Relaxed structures from a DFT study of these cases:
- a 2-atom In cluster on bare α-Al2O3(0001)
- a single In adatom on bare α-Al2O3(0001)
- a 3-atom In cluster on bare α-Al2O3(0001)
- a 4-atom In cluster on bare α-Al2O3(0001)
- a 5-atom In cluster on bare α-Al2O3(0001)
- a 6-atom In cluster on bare α-Al2O3(0001)

They can include metastable forms and reference structures, such as a clean host or a free molecule. Learned potentials proposed many of the starting structures, and made any amorphous part.

A slab (Al56In3O84, net moment 1 μB), relaxed in r2SCAN+rVV10 with the first 35 atoms held:
143
Lattice="12.5758 0 0 -6.2879 10.891 0 0 0 25.3" pbc="T T F"
Al 0.001 0 2
Al 8.085 1.556 2
Al 3.594 3.112 2
Al -0.897 4.668 2
Al 7.187 6.224 2
Al 2.696 7.78 2
Al -1.796 9.336 2
O 11.002 0.59 2.137
O 1.299 1.069 2.137
O 3.871 1.453 2.137
O 6.511 2.146 2.137
O 9.383 2.625 2.137
O -0.621 3.009 2.137
O 2.019 3.702 2.137
O 4.892 4.181 2.137
O 7.464 4.565 2.137
O -2.472 5.258 2.137
O 0.401 5.737 2.137
O 2.972 6.121 2.137
O 5.612 6.814 2.137
O -4.091 7.293 2.137
O -1.519 7.677 2.137
O 1.121 8.369 2.137
O 3.994 8.848 2.137
O 6.565 9.233 2.137
O -3.37 9.925 2.137
O -0.498 10.404 2.137
O 2.074 10.789 2.137
Al 5.39 1.038 3.002
Al 0.899 2.593 3.002
Al 8.984 4.149 3.002
Al 4.492 5.705 3.002
Al 0.001 7.261 3.002
Al -4.49 8.817 3.002
Al 3.594 10.373 3.002
Al 2.686 0.518 3.282
Al 10.785 2.074 3.286
Al 6.292 3.639 3.285
Al 1.795 5.191 3.288
Al -2.696 6.738 3.284
Al 5.392 8.299 3.292
Al 0.903 9.846 3.279
O 4.286 0.061 4.271
O 6.795 0.572 4.284
O 9.604 0.932 4.28
O -0.204 1.615 4.282
O 2.323 2.114 4.301
O 5.096 2.492 4.287
O 7.854 3.156 4.301
O 10.38 3.664 4.28
O 0.617 4.036 4.278
O 3.375 4.741 4.282
O 5.891 5.229 4.284
O 8.686 5.587 4.276
O -1.113 6.288 4.277
O 1.401 6.792 4.28
O 4.202 7.16 4.29
O 6.967 7.841 4.284
O -3.1 8.331 4.263
O -0.289 8.735 4.283
O 2.483 9.405 4.279
O 4.994 9.897 4.282
O -4.776 10.27 4.278
Al -1.827 9.31 5.145
Al 8.119 1.539 5.184
Al 3.593 3.153 5.191
Al -0.896 4.664 5.171
Al 7.186 6.223 5.187
Al 2.694 7.79 5.187
Al -6.286 10.885 5.183
Al 5.39 1.04 5.471
Al 0.904 2.591 5.596
Al 8.972 4.149 5.592
Al 4.489 5.729 5.603
Al 0.007 7.253 5.616
Al -4.506 8.808 5.62
Al 3.612 10.364 5.598
O 0.223 5.613 6.445
O -1.511 7.924 6.435
O -3.175 9.82 6.433
O 8.373 0.113 6.47
O 11.182 0.48 6.486
O 1.127 0.964 6.481
O 3.958 1.607 6.54
O 9.173 2.518 6.484
O -0.61 3.206 6.476
O 2.212 3.573 6.495
O 4.696 4.102 6.478
O 7.465 4.767 6.495
O -2.303 5.139 6.459
O 2.968 6.337 6.498
O 5.787 6.712 6.494
O 8.308 7.176 6.454
O 1.307 8.279 6.452
O 3.808 8.759 6.5
O 6.561 9.454 6.47
O -0.676 10.403 6.532
O 6.598 1.984 6.567
Al -2.682 6.749 7.447
Al 0.924 9.831 7.434
Al 2.666 0.468 7.45
Al 10.797 2.067 7.479
Al 6.277 3.682 7.534
Al 1.765 5.226 7.511
Al 5.409 8.306 7.507
Al -0.892 4.687 7.745
Al -1.803 9.316 7.723
Al 8.105 1.556 7.797
Al 3.582 3.153 7.798
Al 7.205 6.273 7.778
Al 2.662 7.772 7.783
Al -6.26 10.86 7.779
Al 5.386 1.081 8.037
O -1.28 6.224 8.542
O 6.922 0.437 8.603
O 9.615 1.13 8.642
O -0.384 1.507 8.629
O 2.461 1.989 8.615
O 5.107 2.696 8.597
O 7.699 3.092 8.631
O -2.012 3.561 8.608
O 0.617 4.248 8.63
O 6.068 5.158 8.648
O 8.723 5.822 8.63
O 1.494 6.711 8.633
O 4.198 7.383 8.648
O 6.826 7.793 8.625
O -2.934 8.243 8.574
O -0.261 8.901 8.587
O 2.29 9.328 8.633
O -4.73 10.42 8.635
O -2.174 10.882 8.59
O 3.182 4.67 8.653
O 5.179 9.785 8.653
Al 0.888 2.596 8.832
Al 8.996 4.164 8.783
Al 4.489 5.732 8.828
Al 3.613 10.368 8.849
Al -0.061 7.251 9.218
Al -4.477 8.788 9.257
In 0.498 10.145 10.72
In 3.107 0.438 10.797
In -2.185 8.276 10.926

A slab (Al56In3O84, net moment 1 μB), relaxed in r2SCAN+rVV10 with the first 35 atoms held:
143
Lattice="12.5758 0 0 -6.2879 10.891 0 0 0 25.3" pbc="T T F"
Al 0.001 0 2
Al 8.085 1.556 2
Al 3.594 3.112 2
Al -0.897 4.668 2
Al 7.187 6.224 2
Al 2.696 7.78 2
Al -1.796 9.336 2
O 11.002 0.59 2.137
O 1.299 1.069 2.137
O 3.871 1.453 2.137
O 6.511 2.146 2.137
O 9.383 2.625 2.137
O -0.621 3.009 2.137
O 2.019 3.702 2.137
O 4.892 4.181 2.137
O 7.464 4.565 2.137
O -2.472 5.258 2.137
O 0.401 5.737 2.137
O 2.972 6.121 2.137
O 5.612 6.814 2.137
O -4.091 7.293 2.137
O -1.519 7.677 2.137
O 1.121 8.369 2.137
O 3.994 8.848 2.137
O 6.565 9.233 2.137
O -3.37 9.925 2.137
O -0.498 10.404 2.137
O 2.074 10.789 2.137
Al 5.39 1.038 3.002
Al 0.899 2.593 3.002
Al 8.984 4.149 3.002
Al 4.492 5.705 3.002
Al 0.001 7.261 3.002
Al -4.49 8.817 3.002
Al 3.594 10.373 3.002
Al 2.694 0.521 3.29
Al 10.781 2.067 3.285
Al 6.282 3.629 3.284
Al 1.806 5.181 3.288
Al -2.696 6.75 3.276
Al 5.39 8.301 3.284
Al 0.9 9.856 3.284
O 4.274 0.068 4.275
O 6.787 0.552 4.275
O 9.582 0.946 4.298
O -0.216 1.628 4.284
O 2.3 2.127 4.288
O 5.105 2.484 4.277
O 7.875 3.165 4.285
O 10.385 3.673 4.281
O 0.614 4.064 4.3
O 3.386 4.726 4.279
O 5.916 5.217 4.287
O 8.693 5.595 4.272
O -1.116 6.268 4.297
O 1.395 6.786 4.285
O 4.214 7.154 4.273
O 6.977 7.855 4.26
O -3.075 8.337 4.284
O -0.297 8.706 4.279
O 2.466 9.387 4.295
O 4.984 9.907 4.276
O -4.776 10.274 4.284
Al 7.185 6.258 5.15
Al 12.571 0.006 5.184
Al 8.052 1.537 5.194
Al 3.607 3.112 5.194
Al -0.897 4.644 5.2
Al 2.721 7.759 5.186
Al -1.801 9.362 5.183
Al 8.978 4.139 5.495
Al 0 7.262 5.507
Al 5.377 1.038 5.602
Al 0.922 2.596 5.607
Al 4.504 5.689 5.628
Al -4.497 8.839 5.618
Al 3.589 10.375 5.598
O 2.978 6.333 6.447
O 5.832 6.699 6.43
O 8.298 7.18 6.425
O 8.364 0.117 6.486
O 11.172 0.486 6.487
O 1.118 0.972 6.481
O 3.874 1.654 6.491
O 6.685 2.019 6.473
O 9.207 2.606 6.543
O -0.59 3.243 6.481
O 2.206 3.607 6.504
O 4.723 4.054 6.464
O 7.566 4.726 6.548
O -2.346 5.118 6.5
O -1.478 7.841 6.502
O 1.22 8.217 6.536
O 3.794 8.749 6.468
O 6.549 9.446 6.45
O -3.168 9.801 6.47
O -0.69 10.305 6.471
O 0.187 5.723 6.578
Al -2.741 6.769 7.385
Al 2.689 0.501 7.502
Al 10.808 2.057 7.521
Al 6.261 3.618 7.525
Al 5.407 8.283 7.466
Al 0.877 9.857 7.512
Al 1.884 5.184 7.557
Al 7.167 6.248 7.737
Al 8.061 1.535 7.803
Al 3.61 3.129 7.789
Al -0.875 4.642 7.821
Al 2.744 7.749 7.79
Al -1.83 9.342 7.791
Al -6.26 10.856 7.769
Al 8.958 4.103 8.147
Al 0.043 7.254 8.189
O 9.606 1.121 8.623
O -0.377 1.507 8.636
O 2.487 2.001 8.642
O 7.671 3.073 8.607
O -2.04 3.565 8.6
O 6.051 5.137 8.567
O 8.734 5.785 8.591
O -1.312 6.227 8.625
O 1.592 6.663 8.613
O 4.265 7.318 8.567
O 6.827 7.769 8.603
O -2.983 8.205 8.605
O -0.299 8.888 8.589
O 2.306 9.296 8.607
O 5.174 9.764 8.634
O -4.751 10.425 8.598
O 6.945 0.43 8.654
O 5.111 2.678 8.656
O 0.648 4.234 8.656
O 3.278 4.663 8.656
O -2.203 10.852 8.658
Al 0.917 2.575 8.836
Al 3.601 10.358 8.793
Al 5.377 1.026 8.85
Al 4.543 5.724 9.215
Al -4.512 8.848 9.291
In -2.689 6.671 10.454
In 6.346 6.963 10.991
In -3.983 8.699 12.291

A slab (Al56In3O84, net moment 1 μB), relaxed in r2SCAN+rVV10 with the first 35 atoms held:
143
Lattice="12.5758 0 0 -6.2879 10.891 0 0 0 25.3" pbc="T T F"
Al 0.001 0 2
Al 8.085 1.556 2
Al 3.594 3.112 2
Al -0.897 4.668 2
Al 7.187 6.224 2
Al 2.696 7.78 2
Al -1.796 9.336 2
O 11.002 0.59 2.137
O 1.299 1.069 2.137
O 3.871 1.453 2.137
O 6.511 2.146 2.137
O 9.383 2.625 2.137
O -0.621 3.009 2.137
O 2.019 3.702 2.137
O 4.892 4.181 2.137
O 7.464 4.565 2.137
O -2.472 5.258 2.137
O 0.401 5.737 2.137
O 2.972 6.121 2.137
O 5.612 6.814 2.137
O -4.091 7.293 2.137
O -1.519 7.677 2.137
O 1.121 8.369 2.137
O 3.994 8.848 2.137
O 6.565 9.233 2.137
O -3.37 9.925 2.137
O -0.498 10.404 2.137
O 2.074 10.789 2.137
Al 5.39 1.038 3.002
Al 0.899 2.593 3.002
Al 8.984 4.149 3.002
Al 4.492 5.705 3.002
Al 0.001 7.261 3.002
Al -4.49 8.817 3.002
Al 3.594 10.373 3.002
Al 2.689 0.523 3.285
Al 10.782 2.071 3.285
Al 6.288 3.638 3.287
Al 1.801 5.183 3.286
Al -2.703 6.74 3.285
Al 5.393 8.297 3.288
Al 0.907 9.854 3.276
O 4.278 0.062 4.278
O 6.788 0.567 4.278
O 9.6 0.928 4.27
O -0.201 1.628 4.277
O 2.316 2.123 4.294
O 5.097 2.484 4.282
O 7.851 3.158 4.299
O 10.372 3.663 4.278
O 0.603 4.066 4.302
O 3.373 4.737 4.272
O 5.895 5.227 4.278
O 8.69 5.594 4.283
O -1.112 6.283 4.292
O 1.395 6.796 4.274
O 4.213 7.157 4.269
O 6.985 7.842 4.279
O -3.072 8.329 4.295
O -0.302 8.722 4.292
O 2.468 9.387 4.282
O 4.999 9.895 4.28
O -4.768 10.268 4.281
Al 0.011 0.006 5.181
Al 8.112 1.538 5.176
Al 3.597 3.149 5.194
Al -0.935 4.647 5.192
Al 7.178 6.222 5.191
Al 2.726 7.765 5.17
Al -1.817 9.349 5.192
Al 5.384 1.048 5.503
Al 0.004 7.261 5.494
Al 0.907 2.6 5.603
Al 8.954 4.143 5.605
Al 4.5 5.712 5.633
Al -4.5 8.803 5.6
Al 3.619 10.368 5.615
O 8.358 0.113 6.428
O 11.202 0.498 6.444
O 4.702 4.071 6.449
O 2.965 6.348 6.445
O 1.13 0.974 6.478
O 3.943 1.613 6.539
O 9.168 2.513 6.472
O -0.612 3.24 6.484
O 2.207 3.592 6.483
O 7.451 4.764 6.492
O -2.308 5.132 6.47
O 5.804 6.723 6.462
O 8.308 7.189 6.494
O 1.233 8.242 6.506
O 3.786 8.737 6.458
O 6.576 9.44 6.478
O -3.18 9.784 6.475
O -0.678 10.353 6.493
O 6.599 1.968 6.582
O 0.222 5.748 6.566
O -1.43 7.863 6.562
Al 0.95 9.873 7.375
Al 2.678 0.516 7.516
Al 10.768 2.043 7.489
Al 6.252 3.68 7.546
Al 1.858 5.204 7.534
Al -2.736 6.704 7.53
Al 5.372 8.3 7.499
Al 8.115 1.538 7.795
Al 3.598 3.165 7.807
Al -0.92 4.643 7.803
Al 7.133 6.224 7.784
Al 2.743 7.779 7.77
Al -1.823 9.336 7.807
Al 6.26 10.883 7.76
Al -0.01 7.202 8.127
Al 5.377 1.084 8.168
O 6.932 0.401 8.613
O 9.621 1.084 8.586
O -0.396 1.528 8.623
O 2.469 2.017 8.621
O 5.11 2.708 8.622
O 7.682 3.064 8.636
O 10.527 3.537 8.634
O 0.628 4.25 8.624
O 3.229 4.683 8.618
O 6.013 5.142 8.638
O 8.667 5.789 8.647
O -1.318 6.189 8.601
O 1.573 6.717 8.614
O 4.229 7.33 8.615
O 6.775 7.756 8.647
O -2.936 8.225 8.646
O -0.237 8.887 8.602
O 2.325 9.358 8.597
O 5.13 9.79 8.592
O -4.781 10.474 8.631
O -2.17 10.875 8.598
Al 0.9 2.595 8.812
Al 8.962 4.139 8.845
Al -4.508 8.819 8.814
Al 3.644 10.396 9.238
Al 4.488 5.697 9.261
In 0.809 9.712 10.414
In 3.579 7.182 11.298
In 3.254 9.996 12.008

A slab (Al56In3O84, net moment 1 μB), relaxed in r2SCAN+rVV10 with the first 35 atoms held:
143
Lattice="12.5758 0 0 -6.2879 10.891 0 0 0 25.3" pbc="T T F"
Al 0.001 0 2
Al 8.085 1.556 2
Al 3.594 3.112 2
Al -0.897 4.668 2
Al 7.187 6.224 2
Al 2.696 7.78 2
Al -1.796 9.336 2
O 11.002 0.59 2.137
O 1.299 1.069 2.137
O 3.871 1.453 2.137
O 6.511 2.146 2.137
O 9.383 2.625 2.137
O -0.621 3.009 2.137
O 2.019 3.702 2.137
O 4.892 4.181 2.137
O 7.464 4.565 2.137
O -2.472 5.258 2.137
O 0.401 5.737 2.137
O 2.972 6.121 2.137
O 5.612 6.814 2.137
O -4.091 7.293 2.137
O -1.519 7.677 2.137
O 1.121 8.369 2.137
O 3.994 8.848 2.137
O 6.565 9.233 2.137
O -3.37 9.925 2.137
O -0.498 10.404 2.137
O 2.074 10.789 2.137
Al 5.39 1.038 3.002
Al 0.899 2.593 3.002
Al 8.984 4.149 3.002
Al 4.492 5.705 3.002
Al 0.001 7.261 3.002
Al -4.49 8.817 3.002
Al 3.594 10.373 3.002
Al 2.688 0.523 3.285
Al 10.782 2.071 3.287
Al 6.29 3.635 3.285
Al 1.799 5.184 3.285
Al -2.701 6.74 3.285
Al 5.392 8.3 3.288
Al 0.908 9.854 3.278
O 4.277 0.065 4.279
O 6.786 0.569 4.277
O 9.599 0.929 4.268
O -0.2 1.626 4.274
O 2.316 2.124 4.293
O 5.096 2.49 4.286
O 7.852 3.159 4.297
O 10.374 3.666 4.278
O 0.607 4.062 4.298
O 3.376 4.737 4.274
O 5.893 5.227 4.279
O 8.689 5.593 4.28
O -1.112 6.285 4.288
O 1.399 6.793 4.279
O 4.211 7.154 4.274
O 6.982 7.838 4.28
O -3.074 8.329 4.295
O -0.302 8.721 4.292
O 2.47 9.387 4.283
O 4.997 9.892 4.279
O -4.769 10.266 4.279
Al 0.008 0.004 5.181
Al 8.111 1.538 5.178
Al 3.594 3.145 5.193
Al -0.926 4.651 5.192
Al 7.183 6.219 5.184
Al 2.721 7.771 5.185
Al -1.814 9.35 5.191
Al 5.384 1.047 5.508
Al 0.003 7.26 5.504
Al 0.901 2.595 5.603
Al 8.963 4.138 5.602
Al 4.498 5.716 5.601
Al -4.499 8.805 5.599
Al 3.616 10.37 5.623
O 8.353 0.115 6.423
O 11.207 0.498 6.435
O 1.131 0.972 6.477
O 3.935 1.626 6.535
O 9.169 2.513 6.471
O -0.614 3.234 6.48
O 2.209 3.594 6.485
O 4.699 4.094 6.472
O 7.453 4.764 6.484
O -2.308 5.132 6.469
O 0.214 5.723 6.538
O 2.983 6.337 6.468
O 5.791 6.712 6.481
O 8.308 7.183 6.486
O 1.239 8.246 6.499
O 3.783 8.733 6.464
O 6.577 9.438 6.471
O -3.18 9.787 6.472
O -0.681 10.352 6.492
O 6.601 1.976 6.572
O -1.434 7.863 6.563
Al 0.952 9.876 7.39
Al 2.669 0.511 7.512
Al 10.765 2.03 7.495
Al 6.277 3.655 7.522
Al 1.823 5.205 7.51
Al -2.727 6.706 7.522
Al 5.373 8.328 7.501
Al 8.132 1.523 7.802
Al 3.585 3.143 7.799
Al -0.925 4.636 7.793
Al 7.169 6.232 7.764
Al 2.722 7.813 7.8
Al -1.826 9.342 7.805
Al 6.252 10.882 7.765
Al 5.376 1.087 8.197
Al -0.021 7.218 8.186
O 6.929 0.412 8.61
O 9.634 1.066 8.58
O -0.394 1.528 8.623
O 2.461 2.014 8.624
O 5.108 2.721 8.614
O 7.689 3.061 8.628
O 10.532 3.533 8.635
O 0.624 4.246 8.613
O 6.058 5.133 8.646
O 8.679 5.782 8.641
O -1.319 6.18 8.599
O 1.563 6.703 8.586
O 4.221 7.368 8.648
O 6.78 7.751 8.634
O -2.942 8.226 8.639
O -0.248 8.901 8.61
O 2.311 9.373 8.604
O 5.121 9.794 8.579
O -4.784 10.47 8.629
O -2.179 10.882 8.595
O 3.196 4.662 8.653
Al 0.893 2.594 8.828
Al -4.513 8.82 8.842
Al 8.97 4.131 8.857
Al 4.493 5.721 8.87
Al 3.653 10.389 9.334
In 0.808 9.758 10.459
In 3.19 10.121 12.082
In 0.905 10.224 13.884

A slab (Al56In3O84, net moment 1 μB), relaxed in PBEsol with the first 35 atoms held:
143
Lattice="12.5758 0 0 -6.2879 10.891 0 0 0 25.3" pbc="T T F"
Al 0.001 0 2
Al 8.085 1.556 2
Al 3.594 3.112 2
Al -0.897 4.668 2
Al 7.187 6.224 2
Al 2.696 7.78 2
Al -1.796 9.336 2
O 11.002 0.59 2.137
O 1.299 1.069 2.137
O 3.871 1.453 2.137
O 6.511 2.146 2.137
O 9.383 2.625 2.137
O -0.621 3.009 2.137
O 2.019 3.702 2.137
O 4.892 4.181 2.137
O 7.464 4.565 2.137
O -2.472 5.258 2.137
O 0.401 5.737 2.137
O 2.972 6.121 2.137
O 5.612 6.814 2.137
O -4.091 7.293 2.137
O -1.519 7.677 2.137
O 1.121 8.369 2.137
O 3.994 8.848 2.137
O 6.565 9.233 2.137
O -3.37 9.925 2.137
O -0.498 10.404 2.137
O 2.074 10.789 2.137
Al 5.39 1.038 3.002
Al 0.899 2.593 3.002
Al 8.984 4.149 3.002
Al 4.492 5.705 3.002
Al 0.001 7.261 3.002
Al -4.49 8.817 3.002
Al 3.594 10.373 3.002
Al 2.689 0.523 3.296
Al 10.782 2.071 3.298
Al 6.288 3.638 3.299
Al 1.801 5.183 3.297
Al -2.703 6.74 3.297
Al 5.393 8.298 3.301
Al 0.907 9.854 3.288
O 4.276 0.062 4.288
O 6.788 0.565 4.287
O 9.601 0.929 4.28
O -0.203 1.63 4.286
O 2.315 2.122 4.302
O 5.099 2.485 4.29
O 7.851 3.16 4.311
O 10.371 3.662 4.29
O 0.606 4.066 4.311
O 3.373 4.737 4.281
O 5.895 5.224 4.288
O 8.691 5.595 4.294
O -1.114 6.285 4.3
O 1.395 6.794 4.281
O 4.215 7.155 4.277
O 6.984 7.844 4.288
O -3.074 8.328 4.304
O -0.3 8.723 4.3
O 2.467 9.388 4.293
O 4.999 9.894 4.289
O -4.766 10.268 4.291
Al 0.01 0.007 5.194
Al 8.109 1.538 5.192
Al 3.598 3.146 5.207
Al -0.932 4.649 5.206
Al 7.178 6.224 5.204
Al 2.726 7.765 5.182
Al -1.816 9.348 5.207
Al 5.385 1.048 5.517
Al 0.004 7.261 5.506
Al 0.907 2.6 5.614
Al 8.956 4.143 5.618
Al 4.5 5.71 5.647
Al -4.501 8.804 5.611
Al 3.617 10.369 5.631
O 8.358 0.115 6.448
O 11.202 0.499 6.462
O 1.129 0.977 6.498
O 9.172 2.515 6.498
O -0.609 3.239 6.505
O 2.204 3.592 6.504
O 4.704 4.069 6.469
O 7.454 4.762 6.517
O -2.309 5.134 6.491
O 2.962 6.345 6.46
O 5.805 6.722 6.479
O 8.309 7.193 6.514
O 1.231 8.239 6.526
O 3.787 8.734 6.473
O 6.576 9.438 6.5
O -3.183 9.787 6.496
O -0.679 10.353 6.515
O 3.94 1.615 6.554
O 6.602 1.97 6.599
O 0.223 5.744 6.579
O -1.431 7.865 6.579
Al 0.951 9.873 7.411
Al 2.679 0.516 7.54
Al 10.767 2.041 7.516
Al 5.37 8.301 7.523
Al 6.252 3.676 7.572
Al 1.859 5.204 7.555
Al -2.733 6.708 7.554
Al 8.116 1.533 7.825
Al 3.602 3.163 7.829
Al -0.918 4.646 7.827
Al 7.13 6.224 7.809
Al 2.744 7.778 7.792
Al -1.818 9.339 7.835
Al 6.255 10.883 7.786
Al -0.007 7.205 8.143
Al 5.378 1.08 8.189
O 9.623 1.086 8.63
O -1.317 6.192 8.634
O 1.578 6.713 8.65
O 4.232 7.332 8.642
O -0.233 8.89 8.639
O 2.326 9.355 8.616
O 5.131 9.785 8.626
O -2.176 10.876 8.634
O 6.935 0.398 8.651
O -0.406 1.525 8.658
O 2.48 2.012 8.653
O 5.113 2.709 8.658
O 7.672 3.059 8.672
O -2.039 3.533 8.669
O 0.632 4.264 8.657
O 3.223 4.679 8.653
O 6.015 5.138 8.68
O 8.667 5.803 8.681
O 6.764 7.753 8.679
O -2.926 8.221 8.679
O -4.782 10.486 8.664
Al 0.901 2.597 8.783
Al 8.961 4.141 8.825
Al -4.508 8.82 8.785
Al 4.483 5.7 9.29
Al 3.641 10.39 9.287
In 0.841 9.688 10.467
In 3.48 7.166 11.318
In 3.247 9.959 12.084

A slab (Al56In3O84, net moment 1 μB), relaxed in rev-vdW-DF2 with the first 35 atoms held:
143
Lattice="12.5758 0 0 -6.2879 10.891 0 0 0 25.3" pbc="T T F"
Al 0.001 0 2
Al 8.085 1.556 2
Al 3.594 3.112 2
Al -0.897 4.668 2
Al 7.187 6.224 2
Al 2.696 7.78 2
Al -1.796 9.336 2
O 11.002 0.59 2.137
O 1.299 1.069 2.137
O 3.871 1.453 2.137
O 6.511 2.146 2.137
O 9.383 2.625 2.137
O -0.621 3.009 2.137
O 2.019 3.702 2.137
O 4.892 4.181 2.137
O 7.464 4.565 2.137
O -2.472 5.258 2.137
O 0.401 5.737 2.137
O 2.972 6.121 2.137
O 5.612 6.814 2.137
O -4.091 7.293 2.137
O -1.519 7.677 2.137
O 1.121 8.369 2.137
O 3.994 8.848 2.137
O 6.565 9.233 2.137
O -3.37 9.925 2.137
O -0.498 10.404 2.137
O 2.074 10.789 2.137
Al 5.39 1.038 3.002
Al 0.899 2.593 3.002
Al 8.984 4.149 3.002
Al 4.492 5.705 3.002
Al 0.001 7.261 3.002
Al -4.49 8.817 3.002
Al 3.594 10.373 3.002
Al 2.689 0.523 3.304
Al 10.782 2.071 3.304
Al 6.288 3.638 3.307
Al 1.801 5.183 3.305
Al -2.703 6.74 3.305
Al 5.393 8.297 3.307
Al 0.907 9.854 3.296
O 4.276 0.063 4.298
O 6.789 0.564 4.298
O 9.601 0.93 4.289
O -0.204 1.629 4.296
O 2.316 2.121 4.313
O 5.1 2.486 4.301
O 7.85 3.159 4.318
O 10.373 3.661 4.297
O 0.606 4.067 4.321
O 3.372 4.738 4.29
O 5.896 5.225 4.297
O 8.692 5.595 4.302
O -1.114 6.284 4.311
O 1.396 6.793 4.293
O 4.214 7.157 4.288
O 6.983 7.843 4.297
O -3.073 8.327 4.314
O -0.299 8.723 4.311
O 2.467 9.387 4.302
O 4.999 9.893 4.298
O -4.767 10.269 4.3
Al 0.01 0.005 5.204
Al 8.11 1.538 5.202
Al 3.597 3.147 5.218
Al -0.933 4.648 5.217
Al 7.179 6.222 5.214
Al 2.724 7.766 5.199
Al -1.815 9.35 5.217
Al 5.385 1.049 5.539
Al 0.004 7.26 5.528
Al 0.906 2.599 5.634
Al 8.956 4.143 5.635
Al -4.501 8.803 5.631
Al 3.617 10.367 5.644
Al 4.5 5.712 5.66
O 8.358 0.112 6.468
O 11.2 0.499 6.482
O 1.131 0.972 6.515
O 9.174 2.514 6.511
O -0.614 3.237 6.521
O 2.205 3.595 6.519
O 4.705 4.072 6.486
O 7.451 4.763 6.528
O -2.308 5.135 6.507
O 2.965 6.345 6.483
O 5.804 6.725 6.499
O 8.311 7.188 6.53
O 1.236 8.242 6.546
O 3.789 8.736 6.497
O 6.573 9.437 6.515
O -3.182 9.789 6.512
O -0.676 10.35 6.532
O 3.935 1.616 6.575
O 6.605 1.978 6.616
O 0.225 5.739 6.601
O -1.438 7.861 6.598
Al 0.951 9.872 7.435
Al 10.768 2.043 7.532
Al 5.372 8.299 7.543
Al 2.676 0.515 7.555
Al 6.255 3.679 7.585
Al 1.857 5.202 7.573
Al -2.735 6.705 7.569
Al 8.117 1.539 7.841
Al 3.597 3.164 7.849
Al -0.92 4.64 7.847
Al 7.135 6.224 7.828
Al 2.746 7.778 7.823
Al 6.26 10.881 7.806
Al -1.822 9.337 7.852
Al -0.009 7.203 8.199
Al 5.377 1.083 8.25
O 9.623 1.089 8.65
O 6.938 0.405 8.676
O -0.4 1.525 8.685
O 2.474 2.014 8.682
O 5.109 2.716 8.685
O 7.678 3.062 8.7
O 10.533 3.534 8.698
O 0.628 4.255 8.686
O 3.224 4.68 8.678
O 6.02 5.139 8.697
O 8.668 5.796 8.708
O -1.321 6.185 8.663
O 1.578 6.71 8.678
O 4.234 7.328 8.675
O 6.773 7.754 8.71
O -2.93 8.223 8.709
O -0.239 8.89 8.663
O 2.326 9.353 8.661
O 5.133 9.786 8.653
O -4.781 10.48 8.693
O -2.178 10.872 8.662
Al 0.9 2.594 8.889
Al 8.963 4.14 8.92
Al -4.506 8.82 8.891
Al 4.49 5.694 9.322
Al 3.642 10.396 9.305
In 0.797 9.709 10.542
In 3.575 7.144 11.431
In 3.332 10.022 12.148
